Relaxed structures: amorphous SiO2/HfO2 with an oxide layer of 50% Tb and 50% Tl

Each slab has the added oxide between SiO2 below and HfO2 above. Learned potentials melted, quenched and relaxed it. DFT then relaxed only its middle, for up to 12 steps.

A slab (Hf24O104Si24Tb4Tl4), relaxed in r2SCAN:
160
Lattice="10.5 0 0 0 10.5 0 0 0 29" pbc="T T F"
O 1.223 1.496 5.186
O 0.797 4.043 5.179
O 8.543 4.627 5.155
O 10.306 6.548 5.177
O 5.775 4.204 5.416
O 3.434 2.932 5.47
O 0.224 9.252 5.515
Si 10.056 5 5.659
Si 1.808 2.898 5.795
Si 1.114 0.074 5.967
Si 7.151 4.893 5.979
O 6.842 6.506 6.011
O 2.092 7.518 6.007
O 2.669 10.062 6.021
Si 0.482 7.724 6.059
O 4.549 8.046 6.317
Si 4.738 3.371 6.373
Si 3.081 8.616 6.655
Si 5.918 7.465 6.948
O 5.706 2.26 7.143
O 0.391 0.531 7.335
O 10.038 4.964 7.291
O 1.788 3.089 7.432
O 7.397 4.171 7.426
O 6.677 8.809 7.43
O 8.363 1.619 7.521
O 4.088 4.281 7.569
O 0.072 7.45 7.635
Si 7.131 2.637 7.91
Si 9.507 0.617 8.143
O 5.611 6.534 8.24
O 2.691 8.867 8.22
O 8.942 9.605 8.248
Si 2.647 4.184 8.305
O 1.87 5.605 8.294
Si 0.286 5.98 8.315
Si 7.537 9.067 8.775
O 10.12 1.184 9.481
O 6.778 2.494 9.465
O 7.529 5.251 9.615
Si 6.528 6.482 9.609
O 7.601 7.718 9.629
O 2.851 3.634 9.815
O 10.02 5.908 9.783
Si 2.42 8.95 9.819
O 7.059 10.236 9.807
O 1.047 8.269 10.223
O 2.36 0.013 10.309
O 9.783 3.562 10.533
Si 8.736 4.825 10.644
O 3.691 8.238 10.583
Si 9.964 1.992 10.819
Si 6.415 2.738 11.013
O 5.692 6.593 11.024
Si 7.549 0.196 11.299
Si 3.435 3.404 11.303
O 5.056 3.594 11.332
O 8.723 1.294 11.526
O 7.504 3.813 11.497
Tb 10.131 7.508 11.543
Si 2.091 0.77 11.717
O 6.317 1.248 11.737
O 0.77 1.754 11.717
O 3.278 1.892 11.847
Si 4.606 7.647 11.762
O 8.796 5.765 11.996
O 8.107 9.386 12.077
O 2.712 4.421 12.314
O 5.372 8.747 12.645
O 1.118 6.526 12.761
O 3.833 6.687 12.832
O 2.056 10.347 13.013
Si 2.493 5.81 13.182
Tb 6.968 5.17 13.282
Tl 10.475 3.93 13.617
O 7.93 3.32 13.858
Tb 7.05 9.131 14
Tl 4.077 0.119 14.111
O 7.712 7.051 14.304
O 8.036 0.595 14.534
O 2.474 5.369 14.744
Si 7.633 2.109 14.874
Tl 0.15 0.639 15.25
O 6.086 2.229 15.411
O 6.348 5.146 15.568
O 6.054 8.422 16.051
O 8.395 2.708 16.225
Hf 7.341 6.837 16.28
O 0.577 3.01 16.411
Tb 2.267 4.388 16.617
O 8.972 8.008 16.62
Hf 6.376 3.557 16.85
Tl 2.071 8.607 17.072
O 4.468 3.417 17.41
Hf 9.576 3.557 17.648
O 4.24 0.094 17.694
O 7.866 5.199 17.667
O 0.394 5.171 17.837
Hf 5.672 9.227 17.859
O 0.134 10.01 18.041
O 7.409 10.35 18.075
O 3.469 5.512 18.193
Hf 8.941 8.943 18.33
O 6.984 7.609 18.422
O 7.441 2.788 18.527
O 4.35 8.161 18.835
O 10.141 2.386 19.081
O 2.609 2.248 19.223
Hf 3.97 3.729 19.329
O 1.675 7.476 19.389
Hf 3.844 0.677 19.549
Hf 7.507 5.985 19.547
O 9.264 7.341 19.529
Hf 0.426 0.728 19.614
Hf 7.162 1.184 19.635
Hf 0.352 6.016 19.633
Hf 3.46 6.731 19.713
O 5.27 2.201 19.802
O 5.58 5.128 20.034
O 9.115 4.862 20.121
O 2.148 10.225 20.147
O 5.692 10.197 20.053
O 9.067 10.4 20.111
O 2.192 4.915 20.209
O 0.36 0.923 21.764
O 3.866 0.919 21.759
O 7.371 0.919 21.759
O 0.369 6.175 21.773
O 3.875 6.174 21.765
O 7.37 6.172 21.768
O 3.87 3.646 21.95
O 0.367 3.649 21.962
O 7.369 3.645 21.959
O 0.365 8.894 21.965
O 3.866 8.894 21.958
O 7.369 8.892 21.96
Hf 2.12 4.765 22.249
Hf 5.62 4.763 22.247
Hf 2.116 10.011 22.247
Hf 5.618 10.008 22.242
Hf 9.116 10.012 22.248
Hf 9.117 4.764 22.255
Hf 0.366 2.176 23.349
Hf 3.868 2.176 23.341
Hf 7.367 2.172 23.345
Hf 0.367 7.427 23.358
Hf 3.869 7.425 23.351
Hf 7.367 7.424 23.355
O 2.115 0.884 23.715
O 5.619 0.88 23.711
O 9.113 0.881 23.722
O 2.126 6.133 23.723
O 5.619 6.13 23.724
O 9.117 6.132 23.73
O 2.121 3.324 23.771
O 5.615 3.322 23.771
O 9.115 3.323 23.779
O 2.117 8.576 23.779
O 5.617 8.574 23.775
O 9.115 8.575 23.783

A slab (Hf24O104Si24Tb4Tl4), relaxed in r2SCAN:
160
Lattice="10.5 0 0 0 10.5 0 0 0 29" pbc="T T F"
O 5.078 5.465 5.222
O 4.267 8.167 5.169
O 4.216 2.88 5.297
O 3.462 0.288 5.412
O 9.48 2.924 5.609
O 1.594 2.156 5.691
O 6.843 3.628 5.661
Si 5.203 6.975 5.848
O 1.657 8.867 5.808
Si 5.261 3.991 5.922
Si 3.259 9.254 5.919
O 10.28 0.239 6.044
Si 3.172 1.799 5.968
O 6.788 7.422 5.95
O 8.656 5.58 6.131
Si 0.085 1.847 6.24
Si 8.335 3.964 6.236
O 9.494 8.159 6.18
Si 0.212 9.227 6.531
Si 8.275 7.118 6.612
O 4.516 6.729 7.288
O 4.916 3.97 7.534
O 3.715 9.208 7.489
O 3.427 1.845 7.579
O 0.013 2.103 7.842
O 8.313 3.641 7.816
O 0.502 9.185 8.15
O 8.092 7.309 8.232
Si 3.869 7.798 8.287
Si 4.4 2.756 8.508
Si 9.313 2.744 8.71
O 2.362 7.375 8.715
O 5.733 1.923 8.903
O 8.254 1.718 9.315
Si 1.371 8.525 9.399
O 9.536 5.898 9.569
O 4.81 7.859 9.601
Si 8.325 6.95 9.743
O 3.695 3.207 9.84
Si 6.832 1.316 9.929
O 1.471 4.495 9.873
O 7.154 10.214 9.983
O 9.728 3.453 10.121
O 1.982 9.835 10.188
O 10.021 0.058 10.28
Si 10.466 4.867 10.354
O 6.942 6.346 10.353
Si 2.321 3.321 10.647
O 0.761 7.65 10.63
O 8.717 8.248 10.587
Si 8.588 9.864 10.742
O 1.553 1.901 10.778
Si 5.527 7.05 10.801
Si 0.968 0.355 11.015
O 4.625 5.79 11.31
O 6.543 1.832 11.472
O 0.049 5.433 11.872
O 5.851 8.102 11.963
O 2.766 3.94 12.081
Si 0.828 6.894 12.08
O 8.438 10.28 12.258
Si 3.503 5.366 12.433
O 2.387 6.549 12.408
O 0.798 0.152 12.604
Tl 7.009 4.579 12.773
Si 6.324 1.438 13.079
Tl 9.824 2.488 13.107
O 0.184 7.674 13.281
O 5.727 10.412 13.257
Si 6.067 8.806 13.407
O 5.27 2.502 13.73
Tb 9.654 9.45 13.801
O 4.189 5.279 13.865
O 7.649 1.566 14.027
O 7.555 8.51 14.051
Tl 3.135 1.101 14.383
O 5.158 8.105 14.522
Tl 2.916 7.411 15.117
O 7.29 4.519 15.387
Tb 4.916 4.088 15.539
O 9.769 3.381 15.858
O 9.249 9.931 15.946
O 2.582 3.047 15.975
Tb 6.909 7.655 15.998
Tb 7.232 0.87 16.089
O 9.352 6.106 16.077
Si 8.703 4.609 16.152
O 5.342 6.168 16.617
O 5.634 2.343 16.733
O 5.954 9.658 16.668
Hf 0.94 2.946 16.975
O 0.736 0.908 17.543
O 1.011 4.886 17.693
O 8.563 4.588 17.829
Hf 9.911 9.93 17.825
O 8.432 0.914 17.938
O 8.427 7.903 17.889
O 0.556 8.113 17.863
O 3.38 0.908 18.021
O 3.351 8.008 18.022
Hf 10.078 6.384 18.062
O 3.884 4.437 18.235
Hf 4.598 9.72 18.174
Hf 4.707 2.464 18.5
Hf 4.719 6.403 18.48
O 5.721 8.243 18.991
O 5.717 0.628 19.115
O 1.192 2.834 19.104
O 6.386 3.002 19.437
Hf 1.993 0.973 19.525
Hf 2.167 4.606 19.507
O 6.393 5.936 19.468
Hf 7.747 4.431 19.642
Hf 7.525 7.844 19.648
Hf 1.95 8.121 19.555
Hf 7.554 1.161 19.675
O 0.973 6.31 19.701
O 0.798 9.851 19.66
O 8.878 6.253 20
O 3.382 9.727 20.047
O 8.442 9.724 20.003
O 3.444 2.655 20.138
O 3.449 6.277 20.1
O 8.807 2.733 20.161
O 2.271 0.994 21.742
O 7.521 0.991 21.743
O 2.271 4.492 21.744
O 7.519 4.493 21.744
O 2.271 7.993 21.741
O 7.521 7.989 21.741
O 4.799 0.993 21.943
O 10.051 0.99 21.942
O 4.799 4.495 21.942
O 10.049 4.487 21.943
O 4.8 7.993 21.94
O 10.05 7.99 21.94
Hf 3.688 2.744 22.227
Hf 8.938 2.738 22.228
Hf 3.688 6.245 22.227
Hf 8.939 6.239 22.227
Hf 3.688 9.742 22.227
Hf 8.939 9.741 22.227
Hf 1.027 0.988 23.33
Hf 6.274 0.991 23.329
Hf 1.025 4.487 23.33
Hf 6.274 4.493 23.331
Hf 1.024 7.989 23.328
Hf 6.276 7.991 23.329
O 2.322 2.74 23.7
O 7.569 2.74 23.699
O 2.322 6.243 23.701
O 7.573 6.244 23.701
O 2.322 9.74 23.7
O 7.571 9.744 23.699
O 5.128 2.745 23.755
O 10.381 2.738 23.755
O 5.131 6.245 23.754
O 10.382 6.239 23.752
O 5.13 9.741 23.754
O 10.381 9.739 23.754

A slab (Hf24O104Si24Tb4Tl4), relaxed in r2SCAN:
160
Lattice="10.5 0 0 0 10.5 0 0 0 29" pbc="T T F"
O 6.141 0.869 5.127
O 4.824 8.987 5.247
O 5.346 5.989 5.305
O 8.602 1.873 5.413
O 6.362 3.542 5.353
O 3.577 0.885 5.747
Si 7.016 2.098 5.753
Si 4.957 0.007 5.855
O 0.947 1.643 5.887
O 10.083 3.88 5.876
O 9.335 6.486 5.938
Si 5.143 7.518 5.915
O 1.465 5.712 5.981
Si 9.977 2.309 6.222
Si 5.979 4.816 6.283
Si 10.425 5.354 6.433
O 6.708 7.78 6.395
O 1.809 9.721 6.539
Si 2.174 0.802 6.567
Si 7.979 6.825 6.813
O 3.753 7.246 6.778
O 7.331 5.355 7.002
Si 2.366 6.455 7.132
O 6.782 2.084 7.366
O 5.356 10.391 7.452
O 5.014 4.557 7.563
O 1.222 7.476 7.677
O 9.706 1.882 7.769
Si 1.21 9.049 7.887
O 10.347 5.186 8.048
O 8.545 7.534 8.133
Si 6.513 0.741 8.223
O 2.41 1.189 8.164
O 10.334 9.829 8.162
O 7.905 10.429 8.242
O 2.702 5.34 8.259
Si 9.359 0.531 8.603
Si 4.13 4.897 8.88
Si 1.278 1.913 9.506
O 1.818 8.945 9.455
O 6.074 1.307 9.627
Si 0.364 5.138 9.567
O 3.941 3.52 9.718
O 0.844 3.552 9.669
Si 8.479 6.937 9.679
O 6.966 6.451 9.775
O 10.341 1.089 9.877
O 4.579 5.989 9.962
O 9.406 5.648 10.204
O 1.348 6.299 10.198
O 2.305 1.726 10.722
Si 1.666 7.851 10.678
O 8.704 8.139 10.73
O 4.797 9.795 10.658
Si 5.871 6.184 10.927
Si 5.539 0.691 11.02
Si 3.465 2.847 11.152
Tl 8.032 3.045 11.297
O 3.047 7.967 11.525
O 4.672 1.859 11.685
O 6.915 0.438 11.806
O 5.599 7.52 11.837
O 0.524 8.224 11.774
Si 4.462 8.685 11.801
O 6.431 5.051 11.914
O 2.97 3.854 12.241
Si 9.45 8.356 12.182
O 9.157 9.905 12.609
Si 7.859 0.239 13.133
O 4.489 9.568 13.161
Tl 1.61 0.006 13.324
O 8.99 7.372 13.376
O 8.175 1.674 13.735
Tb 7.418 5.818 13.762
Tl 1.452 3.957 13.955
O 6.967 9.793 14.123
Si 5.373 10.118 14.451
O 5.255 1.165 14.846
O 5.847 6.25 14.959
O 2.07 1.609 15.074
Tl 3.484 7.064 15.291
O 10.464 10.036 15.519
O 7.88 4.64 15.6
O 4.888 9.184 15.643
Tb 7.226 2.187 15.776
O 9.608 2.604 16.238
O 5.427 3.56 16.247
Tb 9.598 8.225 16.272
Hf 0.547 1.253 16.363
Tb 3.761 2.135 16.491
O 10.256 6.074 16.661
Hf 6.175 5.336 16.761
O 7.195 0.466 17.151
Hf 9.269 4.402 17.2
O 5.277 7.071 17.302
O 1.771 2.62 17.444
O 7.688 8.281 17.437
Hf 5.736 9.249 17.464
O 2.807 5.947 17.599
O 4.426 0.563 17.809
O 0.653 8.229 17.848
O 7.754 2.953 18.069
O 7.786 5.41 18.224
O 0.49 0.605 18.302
Hf 1.087 6.265 18.41
O 0.192 4.408 18.713
O 4.21 8.703 18.709
O 5.287 4.798 18.762
Hf 4.229 6.694 19.033
Hf 7.746 0.96 19.054
Hf 0.897 2.451 19.267
O 6.383 9.872 19.411
Hf 7.813 8.142 19.469
Hf 0.456 9.32 19.505
O 8.979 9.87 19.452
Hf 6.888 4.002 19.559
Hf 4.014 0.009 19.695
O 9.438 2.002 19.926
O 6.195 2.087 19.915
O 2.349 6.917 19.904
O 9.648 7.362 19.864
O 2.266 9.849 19.941
O 2.654 1.882 19.962
O 6.108 7.102 19.957
O 0.744 3.36 21.561
O 4.237 3.363 21.56
O 7.745 3.36 21.558
O 0.742 8.61 21.556
O 4.237 8.612 21.556
O 7.745 8.61 21.554
O 7.747 6.084 21.746
O 0.747 0.833 21.751
O 4.245 0.837 21.75
O 7.746 0.835 21.752
O 0.748 6.082 21.752
O 4.245 6.086 21.751
Hf 2.495 1.954 22.044
Hf 5.997 1.952 22.043
Hf 9.497 1.952 22.044
Hf 2.495 7.203 22.043
Hf 5.997 7.202 22.038
Hf 9.498 7.201 22.039
Hf 0.747 4.617 23.145
Hf 4.245 4.62 23.143
Hf 7.747 4.618 23.139
Hf 0.746 9.865 23.141
Hf 4.245 9.869 23.141
Hf 7.746 9.864 23.139
O 2.495 3.327 23.516
O 5.995 3.328 23.511
O 9.496 3.324 23.514
O 2.493 8.576 23.512
O 5.996 8.576 23.506
O 9.495 8.573 23.509
O 2.497 0.518 23.57
O 5.996 0.516 23.569
O 9.497 0.515 23.571
O 2.498 5.769 23.573
O 5.999 5.768 23.566
O 9.495 5.767 23.568

A slab (Hf24O104Si24Tb4Tl4), relaxed in r2SCAN:
160
Lattice="10.5 0 0 0 10.5 0 0 0 29" pbc="T T F"
O 1.266 4.502 5.146
O 9.204 5.132 5.323
O 0.423 7.21 5.255
O 2.024 1.841 5.472
O 6.231 4.824 5.511
O 1.295 9.807 5.54
O 7.524 7.031 5.58
Si 0.225 5.643 5.711
O 9.134 9.117 5.694
O 6.347 9.361 5.661
O 3.734 3.728 5.855
Si 7.704 5.474 5.918
Si 2.143 3.384 5.975
Si 0.193 8.676 5.98
Si 7.675 8.526 6.141
O 3.873 10.435 6.063
Si 2.305 0.413 6.205
Si 4.957 4.532 6.54
Si 5.14 9.681 6.736
O 4.251 5.845 7.178
O 0.579 5.734 7.305
O 1.551 3.405 7.517
O 7.866 5.01 7.466
O 4.654 8.32 7.476
O 0.396 8.59 7.571
O 2.048 0.667 7.789
O 5.615 3.677 7.756
O 7.579 8.41 7.767
O 5.914 10.472 7.938
O 7.849 2.363 8.206
Si 7.139 3.821 8.286
Si 4.088 7.032 8.265
Si 1.022 4.642 8.429
O 2.556 7.418 8.616
Si 7.001 9.549 8.761
Si 1.189 8.236 8.919
Si 1.338 0.687 9.218
O 10.341 1.328 9.201
O 8.229 10.481 9.221
Si 8.728 1.513 9.28
O 10.402 4.165 9.47
O 2.287 5.03 9.486
O 4.854 6.686 9.623
O 0.263 7.214 9.715
O 7.109 4.349 9.83
O 1.327 9.635 9.751
O 6.516 8.71 10.038
O 2.31 1.491 10.241
O 8.255 2.064 10.753
O 8.609 6.368 10.901
Si 2.073 5.069 11.082
Si 7.527 5.174 11.138
Si 4.763 6.663 11.212
Si 10.15 6.853 11.152
O 6.43 0.197 11.522
Si 6.439 9.078 11.612
O 0.649 5.624 11.718
O 6.085 5.827 11.719
O 3.361 5.956 11.679
Si 2.176 1.944 11.78
O 2.006 3.592 11.83
Si 7.255 1.528 11.991
O 5.083 8.1 12
O 10.324 8.082 12.124
O 0.794 1.35 12.393
O 6.007 2.489 12.405
Tb 9.966 3.344 12.361
O 8.073 4.431 12.449
O 7.624 8.653 12.599
O 3.464 1.599 12.684
Tb 9.748 10.027 12.74
O 8.428 1.337 13.063
Si 4.889 1.88 13.441
Tb 6.714 6.779 13.838
O 5.399 0.506 14.071
O 10.172 3.868 14.424
O 4.652 3.02 14.583
Tl 2.189 9.931 14.744
O 9.901 9.593 14.788
O 6.307 8.518 15.03
Tl 1.902 4.425 15.133
O 8.436 6.84 15.089
O 6.195 5.068 15.208
Tb 8.554 4.533 15.711
Hf 8.348 8.843 15.652
Si 5.598 3.659 15.764
Hf 5.546 10.193 15.916
O 6.985 2.846 16.078
O 7.435 0.172 16.156
O 3.732 0.602 16.175
Tl 3.873 7.223 17.022
O 4.726 3.523 17.148
Tl 0.409 6.883 17.451
O 8.718 8.361 17.543
O 9.249 3.06 17.557
O 5.857 8.701 17.553
O 1.877 3.102 17.675
O 8.664 5.645 17.692
Hf 7.534 1.642 17.755
O 1.852 0.491 17.89
O 9.249 0.514 17.863
O 5.556 0.846 17.858
Hf 3.585 1.719 17.902
O 5.601 5.937 17.905
Hf 0.29 1.807 18.28
Hf 7.196 7.054 18.283
O 7.096 3.27 19.012
O 0.359 8.534 19.137
O 3.692 8.59 19.07
Hf 5.341 4.426 19.208
Hf 8.975 4.373 19.263
Hf 9.061 9.581 19.307
Hf 5.501 9.736 19.275
Hf 2.013 4.331 19.41
Hf 2.032 9.614 19.379
O 3.763 3.132 19.47
O 7.345 0.495 19.64
O 0.288 5.614 19.629
O 3.753 0.527 19.724
O 0.209 3.134 19.728
O 3.577 5.633 19.708
O 7.254 8.456 19.702
O 7.297 5.697 19.83
O 0.225 0.468 19.869
O 1.992 4.56 21.418
O 5.495 4.552 21.421
O 8.991 4.555 21.418
O 1.987 9.806 21.418
O 5.493 9.803 21.423
O 8.983 9.806 21.421
O 1.992 1.83 21.619
O 5.492 1.827 21.626
O 8.99 1.831 21.622
O 1.99 7.083 21.603
O 5.489 7.077 21.611
O 8.987 7.08 21.608
Hf 0.239 0.716 21.907
Hf 3.74 0.716 21.913
Hf 7.241 0.713 21.914
Hf 0.238 5.965 21.896
Hf 3.737 5.963 21.901
Hf 7.239 5.961 21.901
Hf 1.992 3.302 23.004
Hf 5.494 3.299 23.008
Hf 8.993 3.301 23.006
Hf 1.988 8.547 22.997
Hf 5.49 8.544 23.001
Hf 8.988 8.545 23
O 7.243 2.148 23.442
O 0.243 2.15 23.435
O 3.741 2.15 23.44
O 0.241 4.591 23.369
O 3.739 4.59 23.373
O 7.244 4.589 23.376
O 0.24 7.395 23.423
O 3.736 7.395 23.427
O 7.238 7.393 23.428
O 0.235 9.836 23.372
O 3.735 9.834 23.375
O 7.237 9.833 23.381

A slab (Hf24O104Si24Tb4Tl4), relaxed in r2SCAN:
160
Lattice="10.5 0 0 0 10.5 0 0 0 29" pbc="T T F"
O 4.432 2.27 5.04
O 1.666 3.479 5.157
O 6.175 0.134 5.325
O 9.395 3.806 5.384
O 7.003 2.709 5.458
O 8.606 9.774 5.709
Si 5.783 1.675 5.767
Si 3.135 2.977 5.773
O 7.207 5.324 6
O 6.801 7.912 5.982
O 0.163 8.031 6.032
Si 0.353 3.848 6.108
Si 7.929 3.869 6.111
Si 7.053 9.508 6.151
O 0.58 0.2 6.265
O 3.737 4.37 6.338
Si 10.016 9.482 6.448
O 2.503 6.864 6.485
O 0.433 5.36 6.725
O 2.725 1.775 6.778
Si 6.63 6.561 6.887
Si 0.928 6.899 6.938
Si 3.577 5.791 7.084
O 5.041 6.431 7.175
Si 1.262 1.297 7.268
O 0.365 2.667 7.255
O 5.627 1.62 7.401
O 8.175 3.65 7.697
O 6.676 9.743 7.724
O 9.646 9.429 8.016
O 7.392 6.573 8.331
Si 6.426 0.661 8.459
O 2.892 5.455 8.515
O 0.65 7.372 8.493
O 1.536 0.612 8.697
O 7.923 1.244 8.722
Si 8.175 2.812 9.082
Si 10.257 8.509 9.183
O 5.607 0.523 9.811
Si 7.906 6.797 9.835
O 9.572 3.094 9.885
O 8.998 7.958 10.002
Si 3.01 5.548 10.131
Si 1.689 0.015 10.192
O 6.975 3.209 10.162
O 8.626 5.438 10.264
O 0.663 9.255 10.257
O 3.231 9.96 10.312
O 4.472 6.113 10.512
O 1.921 6.62 10.698
Si 4.575 0.081 10.95
O 6.753 7.213 10.867
O 2.756 4.158 10.959
Si 9.448 4.271 11.005
O 1.302 0.884 11.448
Si 5.603 6.37 11.623
O 0.238 4.9 11.658
O 4.096 1.371 11.84
Si 6.973 3.558 11.772
O 5.347 9.578 11.943
Si 1.095 6.225 12.034
O 6.244 4.959 12.078
O 8.533 3.688 12.218
Si 2.624 4.029 12.62
Tl 9.401 9.589 12.554
O 6.359 2.389 12.704
O 0.366 7.385 12.812
O 5.102 7.201 12.922
Si 4.809 2.172 13.119
O 4.13 3.651 13.108
O 2.233 5.586 13.078
O 1.639 2.985 13.318
Si 4.924 8.8 13.319
Tb 2.157 0.837 13.4
O 3.352 9.154 13.626
O 0.71 9.964 14.29
O 4.369 1.302 14.369
Tb 1.786 7.873 14.519
O 5.721 9.22 14.636
Tl 10.237 3.905 15.081
Tl 7.682 7.895 15.345
Tl 4.564 5.077 15.775
O 2.392 6.469 16.055
Tb 4.159 10.173 16.128
Tb 0.535 0.104 16.398
O 2.433 1.266 16.413
O 5.998 6.926 16.4
O 2.29 9.018 16.404
O 9.746 1.96 16.454
Hf 2.567 7.435 17.771
O 4.389 8.651 17.907
O 10.498 9.1 17.934
O 4.417 0.714 18.15
O 7.544 0.804 18.247
O 4.325 3.256 18.212
O 7.533 3.325 18.184
O 4.13 6.112 18.234
O 7.696 8.597 18.154
Hf 2.663 1.934 18.329
O 7.851 6.099 18.28
O 0.686 6.465 18.311
Hf 6.002 7.295 18.336
Hf 9.198 2.051 18.357
O 0.705 1.142 18.474
Hf 9.375 7.487 18.669
Hf 5.965 2.157 18.758
O 2.118 3.683 19.204
O 9.678 3.712 19.427
O 2.318 8.865 19.484
Hf 7.724 4.723 19.707
Hf 4.158 4.761 19.705
Hf 4.177 9.818 19.71
Hf 0.607 10.015 19.732
Hf 0.749 5.029 19.77
Hf 7.622 9.921 19.76
O 5.901 8.769 19.957
O 2.621 0.856 20.133
O 5.941 6.027 20.086
O 9.335 0.844 20.156
O 5.949 3.562 20.153
O 9.413 8.786 20.18
O 5.923 0.792 20.262
O 2.509 5.994 20.287
O 9.429 6.101 20.262
O 0.695 4.899 21.868
O 4.194 4.902 21.866
O 7.703 4.901 21.867
O 0.696 10.149 21.867
O 7.704 10.149 21.867
O 4.197 10.153 21.867
O 0.695 2.178 22.063
O 4.192 2.18 22.06
O 7.693 2.178 22.065
O 0.692 7.427 22.066
O 4.192 7.429 22.063
O 7.689 7.427 22.065
Hf 2.443 1.066 22.35
Hf 5.942 1.068 22.351
Hf 9.444 1.065 22.35
Hf 2.441 6.317 22.352
Hf 5.94 6.316 22.353
Hf 9.441 6.315 22.353
Hf 0.695 3.651 23.452
Hf 4.193 3.652 23.45
Hf 7.696 3.651 23.451
Hf 0.693 8.902 23.452
Hf 4.193 8.902 23.452
Hf 7.693 8.901 23.452
O 2.443 4.947 23.825
O 5.944 4.945 23.822
O 9.445 4.946 23.827
O 2.442 10.197 23.823
O 5.945 10.196 23.822
O 9.445 10.195 23.825
O 2.445 2.506 23.877
O 5.941 2.506 23.876
O 9.444 2.505 23.874
O 2.443 7.757 23.877
O 5.939 7.755 23.88
O 9.44 7.755 23.877

A slab (Hf24O104Si24Tb4Tl4), relaxed in r2SCAN:
160
Lattice="10.5 0 0 0 10.5 0 0 0 29" pbc="T T F"
O 7.487 4.775 5.098
O 4.785 4.361 5.207
O 6.222 2.207 5.37
O 9.976 4.324 5.531
O 2.153 3.563 5.567
O 9.567 6.902 5.563
Si 6.265 3.812 5.656
O 1.538 8.068 5.783
O 0.274 1.742 5.856
Si 8.825 5.439 5.86
O 6.051 10.086 5.93
O 8.296 1.01 6.023
O 9.984 9.557 5.952
Si 0.625 3.317 6.101
Si 3.409 4.463 6.09
O 2.889 5.972 6.111
O 4.306 8.141 6.187
Si 10.488 8.053 6.301
Si 9.77 0.587 6.444
Si 6.728 1.001 6.354
Si 2.859 7.511 6.551
Si 5.507 8.925 6.933
O 6.395 3.799 7.276
O 8.242 5.737 7.347
O 6.797 7.999 7.371
O 3.838 4.085 7.624
O 0.604 3.731 7.655
O 6.477 1.127 7.981
O 0.049 7.833 7.952
O 9.853 0.628 8.051
O 2.609 7.785 8.135
Si 7.15 6.618 8.164
Si 5.287 4.387 8.286
O 4.895 9.647 8.251
O 5.663 5.964 8.352
Si 1.281 8.236 8.942
Si 6.019 0.005 9.089
Si 1.081 3.424 9.207
O 1.213 9.837 9.313
Si 0.073 0.514 9.466
O 7.446 9.841 9.536
O 2.627 3.099 9.591
O 7.59 6.797 9.705
O 0.439 2.051 9.783
O 5.153 3.825 9.794
O 0.661 4.756 10.035
O 1.287 7.355 10.274
O 5.283 0.301 10.515
Si 3.681 3.842 10.596
O 9.641 0.128 10.721
O 3.119 5.38 10.703
Si 1.564 5.863 10.832
Si 8.283 9.819 10.958
Si 7.345 7.268 11.261
O 6.014 8.285 11.419
O 8.607 8.319 11.449
Tl 2.647 0.851 11.83
O 3.972 3.067 11.946
Si 5.743 9.86 11.854
Tl 6.379 2.983 12.012
O 7.282 10.482 12.075
O 7.345 6.096 12.332
O 1.146 5.952 12.357
O 4.75 10.103 13.058
Si 0.996 6.232 13.918
O 1.115 0.549 13.959
O 9.943 5.947 14.323
O 0.51 3.13 14.366
Tb 7.583 5.227 14.365
O 5.249 5.298 14.462
O 1.229 7.72 14.522
O 2.344 5.408 14.572
Si 0.247 1.618 14.795
O 9.142 1.308 14.947
Tl 4.892 2.076 14.969
Tl 5.846 8.997 15.227
Si 3.892 5.429 15.286
Tb 2.011 9.617 15.259
O 7.63 3.367 15.707
O 3.875 0.011 16.139
Si 8.12 1.873 16.086
Tb 9.879 7.503 16.057
Tb 1.405 3.903 16.166
O 7.79 6.348 16.234
O 0.07 9.617 16.169
O 6.925 0.771 16.347
O 3.626 4.152 16.322
O 0.849 1.602 16.393
O 3.952 6.588 16.458
O 0.36 5.697 16.761
O 8.807 1.678 17.622
Hf 0.169 0.223 17.835
Hf 7.412 5.357 17.919
O 5.724 4.126 18.005
Hf 3.844 0.183 18.091
Hf 4.049 5.424 18.146
O 5.592 9.369 18.075
O 2.011 9.766 18.05
O 9.144 4.249 18.157
O 0.387 7.782 18.168
O 8.923 9.657 18.207
Hf 7.18 0.256 18.396
O 2.017 4.682 18.435
O 2.908 1.904 18.481
O 5.415 1.352 18.682
Hf 0.096 5.723 18.73
O 5.875 6.507 18.735
O 8.638 6.634 18.91
O 0.352 1.833 19.302
O 3.48 7.075 19.281
Hf 9.126 2.861 19.599
Hf 1.873 8.311 19.623
Hf 5.774 3.016 19.7
Hf 2.004 3.09 19.688
Hf 5.364 8.188 19.654
Hf 9.274 8.324 19.722
O 7.516 1.647 19.877
O 3.954 4.071 20.081
O 7.371 4.242 20.102
O 7.257 9.223 20.094
O 3.776 9.542 20.073
O 0.323 9.671 20.142
O 0.232 4.212 20.214
O 0.436 6.976 20.355
O 2.083 3.083 21.797
O 5.585 3.08 21.795
O 9.08 3.082 21.794
O 2.087 8.333 21.801
O 5.581 8.331 21.795
O 9.082 8.331 21.798
O 2.083 0.36 21.993
O 5.581 0.359 21.994
O 9.082 0.357 21.991
O 2.084 5.611 21.991
O 5.583 5.608 21.989
O 9.083 5.61 21.992
Hf 0.332 4.498 22.279
Hf 3.833 4.496 22.278
Hf 7.332 4.496 22.278
Hf 0.333 9.747 22.282
Hf 3.832 9.745 22.283
Hf 7.331 9.746 22.279
Hf 2.083 1.833 23.382
Hf 5.582 1.833 23.382
Hf 9.081 1.834 23.379
Hf 2.085 7.082 23.384
Hf 5.583 7.083 23.38
Hf 9.083 7.083 23.383
O 0.332 0.688 23.806
O 3.831 0.687 23.808
O 7.333 0.688 23.804
O 0.33 3.13 23.753
O 3.834 3.128 23.753
O 7.333 3.13 23.756
O 0.334 5.937 23.806
O 3.834 5.935 23.804
O 7.333 5.937 23.804
O 0.332 8.379 23.757
O 3.836 8.378 23.759
O 7.33 8.379 23.754
